Relaxed structures from a DFT study of interstitial H at the C core of the Lomer edge dislocation in SiC (F-43m)

They can include metastable forms and reference structures, such as a clean host or a free molecule. Learned potentials proposed many of the starting structures, and made any amorphous part.

The defect in the dipole's cell (C280HSi280, charge -1), relaxed in r2SCAN:
561
Lattice="15.3561 -15.482 -1.5404 15.3562 15.482 1.5401 0 0 12.3218" pbc="T T T"
Si 15.317 -13.82 0
C 13.921 -12.651 0.001
C 16.973 -12.724 0
Si 15.75 -9.397 0
Si 18.83 -9.441 0.001
Si 12.738 -9.323 0
Si 9.729 -9.213 0
C 20.431 -8.355 0.002
C 14.276 -8.267 0
C 17.314 -8.305 0
C 8.187 -8.199 0
C 11.27 -8.211 0
Si 6.649 -5.165 0
Si 9.725 -5.165 0
Si 12.734 -5.074 0
Si 15.731 -4.99 0
Si 18.823 -4.949 0
Si 21.98 -4.862 -0.01
Si 25.107 -4.862 -0.01
C 8.187 -4.179 0
C 5.179 -4.061 0
C 11.195 -4.061 0
C 14.161 -3.908 0
C 17.211 -3.861 0
C 20.332 -3.794 0
C 26.755 -3.794 0
C 23.544 -3.669 -0.03
Si 7.038 -1.041 0
Si 9.336 -1.041 0
Si 4.18 -0.677 0
Si 12.195 -0.677 0
Si 1.129 -0.583 0
Si 15.246 -0.583 0
Si 18.35 -0.515 -0.001
Si 28.738 -0.515 -0.001
Si 21.535 -0.371 -0.001
Si 25.553 -0.371 -0.001
C 15.071 -14.905 1.54
Si 14.077 -11.565 1.54
Si 17.126 -11.631 1.54
C 18.762 -10.56 1.541
C 15.667 -10.489 1.54
C 12.678 -10.377 1.54
Si 8.187 -7.187 1.54
Si 11.272 -7.19 1.54
Si 14.287 -7.198 1.54
Si 17.327 -7.192 1.54
Si 20.44 -7.198 1.539
Si 23.544 -7.2 1.539
C 6.641 -6.179 1.54
C 9.734 -6.179 1.54
C 12.776 -6.121 1.54
C 15.786 -6.084 1.54
C 18.865 -6.076 1.541
C 21.989 -6.031 1.537
Si 8.187 -3.177 1.54
Si 5.251 -3.018 1.54
Si 11.124 -3.018 1.54
Si 14.039 -2.823 1.54
Si 17.095 -2.759 1.539
Si 20.257 -2.668 1.538
Si 26.83 -2.668 1.538
Si 23.544 -2.544 1.518
C 6.772 -2.05 1.54
C 9.603 -2.05 1.54
C 3.932 -1.76 1.54
C 12.443 -1.759 1.54
C 15.461 -1.67 1.54
C 18.554 -1.611 1.54
C 28.533 -1.611 1.54
C 21.766 -1.48 1.54
C 25.322 -1.481 1.54
Si 6.237 1.436 1.54
Si 10.138 1.436 1.54
Si 3.051 1.599 1.54
Si 13.324 1.598 1.54
Si 16.414 1.662 1.54
Si 19.434 1.757 1.54
Si 27.653 1.757 1.54
Si 22.254 2.077 1.538
Si 24.833 2.077 1.538
C 8.187 2.409 1.54
C 4.782 2.656 1.54
C 11.592 2.655 1.54
C 14.758 2.758 1.54
C 17.811 2.831 1.541
C 20.7 3.044 1.54
C 26.387 3.045 1.54
C 23.544 3.316 1.539
Si 6.623 5.948 1.541
Si 9.752 5.948 1.541
Si 12.901 6.04 1.541
Si 15.981 6.085 1.54
Si 18.993 6.159 1.54
Si 22.003 6.269 1.54
C 8.187 7.11 1.542
C 11.3 7.127 1.542
C 14.417 7.177 1.54
C 17.455 7.215 1.54
C 20.461 7.271 1.54
Si 18.997 10.407 1.54
Si 12.909 10.533 1.54
Si 16 10.492 1.54
C 14.52 11.621 1.54
C 17.57 11.574 1.54
Si 15.317 -13.82 3.08
C 13.921 -12.651 3.08
C 16.972 -12.724 3.08
Si 15.75 -9.397 3.08
Si 18.831 -9.44 3.08
Si 12.738 -9.323 3.08
Si 9.729 -9.213 3.08
C 20.433 -8.351 3.08
C 14.276 -8.267 3.08
C 17.314 -8.305 3.08
C 8.187 -8.199 3.08
C 11.27 -8.211 3.08
Si 6.649 -5.165 3.08
Si 9.726 -5.165 3.081
Si 12.734 -5.074 3.08
Si 15.732 -4.99 3.08
Si 18.823 -4.948 3.08
Si 21.971 -4.876 3.08
Si 25.116 -4.876 3.08
C 8.187 -4.179 3.08
C 5.179 -4.061 3.081
C 11.196 -4.061 3.08
C 14.162 -3.908 3.08
C 17.213 -3.861 3.08
C 20.337 -3.791 3.08
C 26.75 -3.791 3.08
C 23.544 -3.687 3.08
Si 7.038 -1.041 3.08
Si 9.337 -1.041 3.08
Si 4.178 -0.678 3.08
Si 12.196 -0.678 3.08
Si 1.127 -0.583 3.08
Si 15.248 -0.583 3.08
Si 18.354 -0.517 3.08
Si 28.733 -0.517 3.08
Si 21.552 -0.373 3.08
Si 25.536 -0.373 3.08
C 5.899 0.376 3.08
C 10.476 0.376 3.08
C 2.802 0.515 3.08
C 13.573 0.515 3.08
C 16.66 0.577 3.08
C 19.756 0.674 3.08
C 27.331 0.674 3.08
C 22.724 1.064 3.08
C 24.363 1.064 3.08
Si 8.187 3.579 3.081
Si 4.91 3.763 3.081
Si 11.465 3.763 3.081
Si 14.605 3.851 3.081
Si 17.654 3.917 3.08
Si 20.609 4.094 3.08
Si 26.478 4.094 3.08
Si 23.544 4.279 3.08
C 6.597 4.784 3.081
C 9.778 4.783 3.081
C 12.969 4.921 3.081
C 16.064 4.993 3.081
C 19.054 5.105 3.08
C 22.014 5.265 3.08
C 25.073 5.265 3.08
Si 11.292 8.283 3.08
Si 14.404 8.289 3.081
Si 17.444 8.284 3.081
Si 20.459 8.291 3.08
C 12.866 9.406 3.081
C 15.945 9.398 3.081
C 18.954 9.361 3.08
C 9.742 9.451 3.078
Si 14.636 12.723 3.08
Si 17.691 12.659 3.08
C 16.27 13.812 3.08
C 15.074 -14.904 4.621
Si 14.077 -11.565 4.62
Si 17.127 -11.631 4.62
C 18.762 -10.56 4.62
C 15.667 -10.489 4.62
C 12.678 -10.377 4.62
Si 8.187 -7.188 4.621
Si 11.272 -7.191 4.621
Si 14.287 -7.198 4.621
Si 17.327 -7.193 4.62
Si 20.439 -7.198 4.622
Si 23.544 -7.2 4.621
C 6.641 -6.179 4.621
C 9.734 -6.179 4.621
C 12.776 -6.121 4.621
C 15.786 -6.084 4.62
C 18.865 -6.076 4.62
C 21.989 -6.031 4.623
Si 8.187 -3.177 4.621
Si 5.251 -3.019 4.621
Si 11.124 -3.018 4.621
Si 14.039 -2.823 4.621
Si 17.095 -2.759 4.621
Si 20.257 -2.668 4.623
Si 26.83 -2.668 4.623
Si 23.544 -2.544 4.642
C 6.772 -2.05 4.621
C 9.603 -2.05 4.621
C 3.932 -1.76 4.621
C 12.443 -1.759 4.621
C 15.461 -1.67 4.621
C 18.554 -1.611 4.621
C 28.533 -1.611 4.621
C 21.766 -1.48 4.621
C 25.322 -1.481 4.621
Si 6.237 1.436 4.621
Si 10.138 1.436 4.621
Si 3.051 1.598 4.621
Si 13.324 1.598 4.621
Si 16.414 1.662 4.621
Si 19.434 1.757 4.621
Si 27.654 1.757 4.62
Si 22.254 2.077 4.623
Si 24.833 2.077 4.623
C 8.187 2.409 4.621
C 4.782 2.655 4.621
C 11.592 2.655 4.621
C 14.759 2.758 4.62
C 17.811 2.831 4.62
C 20.7 3.044 4.62
C 26.387 3.045 4.62
C 23.544 3.316 4.621
Si 6.624 5.95 4.621
Si 9.751 5.95 4.621
Si 12.9 6.042 4.621
Si 15.981 6.084 4.621
Si 18.993 6.159 4.62
Si 22.003 6.269 4.621
C 8.187 7.113 4.621
C 11.298 7.131 4.621
C 14.417 7.177 4.621
C 17.455 7.215 4.62
C 20.461 7.271 4.62
Si 18.997 10.408 4.621
Si 12.908 10.534 4.621
Si 15.999 10.492 4.621
C 14.518 11.621 4.621
C 17.569 11.574 4.621
Si 15.319 -13.819 6.161
C 16.974 -12.723 6.161
C 13.922 -12.65 6.16
Si 15.75 -9.397 6.161
Si 18.83 -9.441 6.16
Si 12.738 -9.323 6.161
Si 9.729 -9.213 6.161
C 20.431 -8.355 6.159
C 14.276 -8.267 6.161
C 17.314 -8.305 6.161
C 8.187 -8.199 6.161
C 11.27 -8.211 6.161
Si 6.649 -5.165 6.161
Si 9.725 -5.165 6.161
Si 12.734 -5.074 6.161
Si 15.731 -4.99 6.161
Si 18.822 -4.949 6.161
Si 21.98 -4.862 6.17
Si 25.107 -4.862 6.17
C 8.187 -4.179 6.161
C 5.179 -4.061 6.161
C 11.195 -4.061 6.161
C 14.161 -3.908 6.161
C 17.211 -3.861 6.161
C 20.332 -3.794 6.16
C 26.755 -3.794 6.16
C 23.544 -3.669 6.192
Si 7.038 -1.041 6.161
Si 9.336 -1.041 6.161
Si 4.18 -0.678 6.161
Si 12.195 -0.678 6.161
Si 1.129 -0.583 6.161
Si 15.246 -0.583 6.161
Si 18.35 -0.515 6.162
Si 28.738 -0.515 6.162
Si 21.534 -0.372 6.162
Si 25.553 -0.372 6.162
C 5.9 0.377 6.161
C 10.475 0.376 6.161
C 2.804 0.515 6.161
C 13.571 0.515 6.161
C 16.657 0.578 6.161
C 19.749 0.679 6.158
C 27.338 0.679 6.158
C 22.722 1.06 6.162
C 24.366 1.06 6.162
Si 8.187 3.58 6.16
Si 4.91 3.763 6.161
Si 11.465 3.763 6.161
Si 14.605 3.851 6.16
Si 17.654 3.917 6.161
Si 20.609 4.094 6.161
Si 26.479 4.094 6.161
Si 23.544 4.28 6.161
C 6.597 4.784 6.16
C 9.777 4.783 6.16
C 12.969 4.921 6.16
C 16.064 4.993 6.16
C 19.053 5.105 6.161
C 22.013 5.265 6.161
C 25.074 5.265 6.16
Si 11.292 8.283 6.162
Si 14.404 8.289 6.161
Si 17.444 8.284 6.161
Si 20.459 8.291 6.161
C 12.866 9.406 6.16
C 15.945 9.398 6.161
C 18.954 9.361 6.161
C 9.742 9.451 6.164
Si 14.636 12.723 6.162
Si 17.691 12.659 6.161
C 16.27 13.812 6.161
C 15.077 -14.903 7.701
Si 14.077 -11.565 7.701
Si 17.127 -11.63 7.701
C 18.762 -10.56 7.701
C 15.667 -10.489 7.701
C 12.678 -10.377 7.701
Si 8.187 -7.188 7.701
Si 11.272 -7.191 7.701
Si 14.287 -7.198 7.701
Si 17.327 -7.192 7.701
Si 20.437 -7.203 7.699
Si 23.544 -7.205 7.699
C 6.641 -6.18 7.701
C 9.734 -6.179 7.701
C 12.776 -6.121 7.701
C 15.785 -6.084 7.701
C 18.865 -6.077 7.701
C 21.983 -6.045 7.697
Si 8.187 -3.177 7.701
Si 5.252 -3.019 7.701
Si 11.123 -3.018 7.701
Si 14.036 -2.823 7.701
Si 17.088 -2.758 7.702
Si 20.24 -2.666 7.698
Si 26.847 -2.666 7.698
C 6.772 -2.05 7.701
C 9.602 -2.05 7.701
C 3.934 -1.759 7.701
C 12.441 -1.759 7.701
C 15.455 -1.67 7.701
C 18.541 -1.61 7.702
C 28.546 -1.61 7.702
C 21.708 -1.474 7.685
C 25.379 -1.474 7.685
Si 6.237 1.436 7.701
Si 10.138 1.436 7.701
Si 3.052 1.599 7.701
Si 13.323 1.599 7.701
Si 16.413 1.663 7.701
Si 19.432 1.757 7.703
Si 27.655 1.757 7.703
Si 22.254 2.077 7.703
Si 24.834 2.077 7.703
C 8.187 2.409 7.701
C 4.783 2.656 7.701
C 11.592 2.656 7.701
C 14.757 2.758 7.701
C 17.809 2.832 7.7
C 20.7 3.044 7.7
C 26.388 3.045 7.7
C 23.544 3.316 7.7
Si 6.623 5.948 7.7
Si 9.752 5.948 7.7
Si 12.901 6.04 7.7
Si 15.981 6.084 7.701
Si 18.993 6.159 7.701
Si 22.002 6.269 7.701
C 8.187 7.11 7.7
C 11.3 7.127 7.7
C 14.417 7.177 7.701
C 17.455 7.215 7.701
C 20.461 7.271 7.701
Si 18.997 10.407 7.701
Si 12.909 10.533 7.701
Si 16 10.492 7.701
C 14.52 11.621 7.702
C 17.57 11.574 7.701
Si 23.544 -2.453 7.835
Si 15.319 -13.819 9.241
C 16.974 -12.723 9.241
C 13.922 -12.65 9.242
Si 15.75 -9.397 9.241
Si 18.831 -9.441 9.241
Si 12.738 -9.323 9.241
Si 9.729 -9.213 9.241
C 20.432 -8.354 9.241
C 14.276 -8.267 9.241
C 17.314 -8.305 9.241
C 8.187 -8.199 9.241
C 11.27 -8.211 9.241
Si 6.649 -5.165 9.241
Si 9.725 -5.165 9.241
Si 12.733 -5.074 9.241
Si 15.73 -4.99 9.241
Si 18.823 -4.947 9.241
Si 21.977 -4.895 9.241
Si 25.11 -4.895 9.241
C 8.187 -4.179 9.241
C 5.18 -4.061 9.241
C 11.195 -4.061 9.241
C 14.16 -3.908 9.241
C 17.209 -3.862 9.241
C 20.336 -3.793 9.241
C 23.544 -3.781 9.241
C 26.752 -3.794 9.241
H 23.543 -1.428 9.242
Si 7.038 -1.041 9.241
Si 9.336 -1.041 9.241
Si 4.181 -0.677 9.241
Si 12.194 -0.677 9.241
Si 1.131 -0.582 9.241
Si 15.244 -0.582 9.241
Si 18.349 -0.514 9.241
Si 28.738 -0.514 9.241
Si 21.552 -0.38 9.241
Si 25.536 -0.379 9.241
C 5.901 0.377 9.241
C 10.474 0.377 9.241
C 2.805 0.516 9.242
C 13.57 0.516 9.241
C 16.654 0.579 9.241
C 19.747 0.681 9.241
C 27.341 0.681 9.241
C 22.722 1.066 9.241
C 24.365 1.067 9.241
Si 8.187 3.58 9.241
Si 4.91 3.763 9.241
Si 11.465 3.763 9.241
Si 14.604 3.851 9.241
Si 17.654 3.917 9.241
Si 20.608 4.094 9.241
Si 26.479 4.094 9.241
Si 23.544 4.279 9.241
C 6.597 4.784 9.241
C 9.777 4.783 9.241
C 12.969 4.921 9.241
C 16.064 4.993 9.241
C 19.053 5.105 9.241
C 22.013 5.265 9.241
C 25.074 5.265 9.241
Si 11.294 8.279 9.239
Si 14.404 8.289 9.241
Si 17.444 8.283 9.241
Si 20.459 8.291 9.241
C 9.748 9.437 9.237
C 12.866 9.405 9.241
C 15.945 9.397 9.241
C 18.955 9.361 9.241
Si 14.643 12.724 9.242
Si 17.694 12.659 9.242
C 16.276 13.812 9.241
Si 23.544 -2.453 10.648
C 15.074 -14.904 10.782
Si 14.077 -11.565 10.782
Si 17.127 -11.631 10.782
C 18.762 -10.56 10.782
C 15.667 -10.489 10.782
C 12.678 -10.377 10.782
Si 8.187 -7.188 10.782
Si 11.272 -7.191 10.782
Si 14.287 -7.198 10.782
Si 17.327 -7.192 10.782
Si 20.437 -7.202 10.784
Si 23.544 -7.205 10.783
C 6.641 -6.179 10.782
C 9.734 -6.179 10.782
C 12.776 -6.121 10.782
C 15.785 -6.084 10.782
C 18.865 -6.077 10.782
C 21.983 -6.045 10.785
Si 8.187 -3.177 10.782
Si 5.252 -3.019 10.782
Si 11.123 -3.018 10.782
Si 14.036 -2.822 10.781
Si 17.088 -2.758 10.78
Si 20.24 -2.666 10.785
Si 26.847 -2.666 10.785
C 6.772 -2.05 10.782
C 9.602 -2.05 10.782
C 3.934 -1.759 10.782
C 12.441 -1.759 10.781
C 15.455 -1.67 10.781
C 18.541 -1.61 10.78
C 28.546 -1.61 10.78
C 21.709 -1.474 10.798
C 25.379 -1.474 10.797
Si 6.237 1.436 10.782
Si 10.137 1.436 10.782
Si 3.052 1.599 10.782
Si 13.323 1.599 10.782
Si 16.413 1.663 10.781
Si 19.432 1.757 10.78
Si 27.655 1.757 10.78
Si 22.254 2.077 10.78
Si 24.834 2.077 10.78
C 8.187 2.409 10.782
C 4.783 2.656 10.782
C 11.591 2.656 10.782
C 14.757 2.759 10.782
C 17.809 2.832 10.782
C 20.7 3.045 10.782
C 26.388 3.045 10.782
C 23.544 3.317 10.782
Si 6.623 5.948 10.782
Si 9.752 5.948 10.782
Si 12.9 6.041 10.782
Si 15.981 6.084 10.782
Si 18.993 6.159 10.782
Si 22.002 6.269 10.781
C 8.187 7.11 10.782
C 11.299 7.128 10.782
C 14.417 7.176 10.782
C 17.455 7.215 10.782
C 20.461 7.271 10.782
Si 18.997 10.407 10.782
Si 12.908 10.534 10.782
Si 16 10.491 10.782
C 14.522 11.62 10.782
C 17.57 11.574 10.782
C 5.9 0.377 12.322
C 10.475 0.376 12.322
C 2.804 0.516 12.322
C 13.571 0.516 12.322
C 16.657 0.578 12.322
C 19.749 0.679 12.324
C 27.338 0.679 12.324
C 22.722 1.06 12.32
C 24.366 1.06 12.32
Si 8.187 3.58 12.322
Si 4.91 3.763 12.322
Si 11.465 3.763 12.322
Si 14.604 3.851 12.322
Si 17.654 3.917 12.322
Si 20.608 4.094 12.322
Si 26.479 4.094 12.321
Si 23.544 4.28 12.321
C 6.597 4.784 12.322
C 9.778 4.783 12.322
C 12.969 4.921 12.322
C 16.064 4.993 12.322
C 19.053 5.105 12.322
C 22.013 5.265 12.322
C 25.074 5.265 12.322
Si 11.294 8.279 12.325
Si 14.404 8.289 12.322
Si 17.444 8.283 12.322
Si 20.459 8.291 12.322
C 9.748 9.437 12.326
C 12.866 9.405 12.322
C 15.945 9.398 12.322
C 18.955 9.361 12.322
Si 14.643 12.724 12.321
Si 17.694 12.659 12.322
C 16.276 13.812 12.322
